Relaxed crystal structures

MoTeO6 (R-3), relaxed in r2SCAN:
{"group": "R-3", "cell": {"a": 5.048, "c": 13.121}, "sites": [["Mo", "3a", 0, 0, 0], ["Te", "3b", 0, 0, 0.5], ["O", "18f", 0.0002, 0.3926, 0.7494]]}

MoTe2O7 (P21/c), relaxed in r2SCAN:
{"group": "P2_1/c", "cell": {"a": 4.491, "b": 7.809, "c": 18.179, "beta": 103.88}, "sites": [["Mo", "4e", 0.8279, 0.1844, 0.9809], ["Te", "4e", 1.0949, -0.0162, 0.2006], ["Te", "4e", 0.2117, 0.4259, 0.1494], ["O", "4e", 0.4508, 0.1708, 0.9801], ["O", "4e", 0.0836, 1.0227, 0.0675], ["O", "4e", -0.0636, 0.3599, 0.0527], ["O", "4e", -0.1744, 0.314, 0.9], ["O", "4e", 0.0395, 0.223, 0.1925], ["O", "4e", -0.0967, 0.5306, 0.1899], ["O", "4e", 0.5222, 0.9833, 0.2272]]}

MoTe2O7 (P21/c), relaxed in r2SCAN:
{"group": "P2_1/c", "cell": {"a": 4.32, "b": 8.769, "c": 15.915, "beta": 95.75}, "sites": [["Mo", "4e", 0.1234, 0.1348, 0.0679], ["Te", "4e", 0.1596, 0.5379, 0.7747], ["Te", "4e", 0.301, 0.7009, 0.1096], ["O", "4e", 0.0302, 0.6052, 0.55], ["O", "4e", 0.0331, 0.1742, 0.5635], ["O", "4e", 0.0602, 0.1017, 0.1845], ["O", "4e", 0.0938, 0.1461, 0.356], ["O", "4e", 0.4213, 0.6578, 0.6945], ["O", "4e", 0.4268, 0.5257, 0.1898], ["O", "4e", 0.4809, 0.6267, 0.4322]]}

MoPo2O7 (P21/c), relaxed in r2SCAN:
{"group": "P2_1/c", "cell": {"a": 4.124, "b": 9.105, "c": 15.57, "beta": 93.11}, "sites": [["Mo", "4e", 0.0932, 0.1216, 0.0719], ["Po", "4e", 0.0777, 0.5633, 0.7882], ["Po", "4e", 0.4072, 0.7039, 0.1036], ["O", "4e", 0.0187, 0.6033, 0.5506], ["O", "4e", -0.0048, 0.189, 0.571], ["O", "4e", 0.0274, 0.0869, 0.1875], ["O", "4e", 0.0583, 0.1343, 0.3654], ["O", "4e", 0.4612, 0.6739, 0.707], ["O", "4e", 0.453, 0.4999, 0.1684], ["O", "4e", 0.4895, 0.6151, 0.4304]]}

MgPtMoO6 (P-421m), relaxed in r2SCAN:
{"group": "P-42_1m", "cell": {"a": 4.602, "c": 9.23}, "sites": [["Mg", "2c", 0, 0.5, 0.4108], ["Pt", "2c", 0, 0.5, 0.0813], ["Mo", "2c", 0, 0.5, 0.7322], ["O", "4e", 0.308, 0.808, 0.0872], ["O", "4e", 0.3031, 0.8031, 0.4031], ["O", "4e", 0.2926, 0.7926, 0.7565]]}

MoPoO5 (P21/c), relaxed in r2SCAN:
{"group": "P2_1/n", "cell": {"a": 14.358, "b": 4.852, "c": 5.649, "beta": 104.21}, "sites": [["Mo", "4e", 0.1427, 0.3276, 0.2683], ["Po", "4e", 0.1449, 0.8546, 0.7812], ["O", "4e", 0.0453, 0.1256, 0.2868], ["O", "4e", 0.1065, 0.4866, -0.0273], ["O", "4e", 0.1208, 0.6116, 0.4606], ["O", "4e", 0.2123, 1.0308, 0.1524], ["O", "4e", 0.223, 0.1658, 0.6158]]}

MoPoO5 (P-1), relaxed in r2SCAN:
{"group": "P-1", "cell": {"a": 7.189, "b": 4.883, "c": 5.685, "alpha": 90.38, "beta": 102.66, "gamma": 100.06}, "sites": [["Mo", "2i", 0.2835, 0.4389, 0.2945], ["Po", "2i", 0.2918, 0.9658, 0.7831], ["O", "2i", 0.0976, 0.1566, 0.2757], ["O", "2i", 0.2344, 0.5701, -0.0005], ["O", "2i", 0.2048, 0.6852, 0.4688], ["O", "2i", 0.4446, 0.1634, 0.1464], ["O", "2i", 0.4334, 0.3014, 0.6118]]}
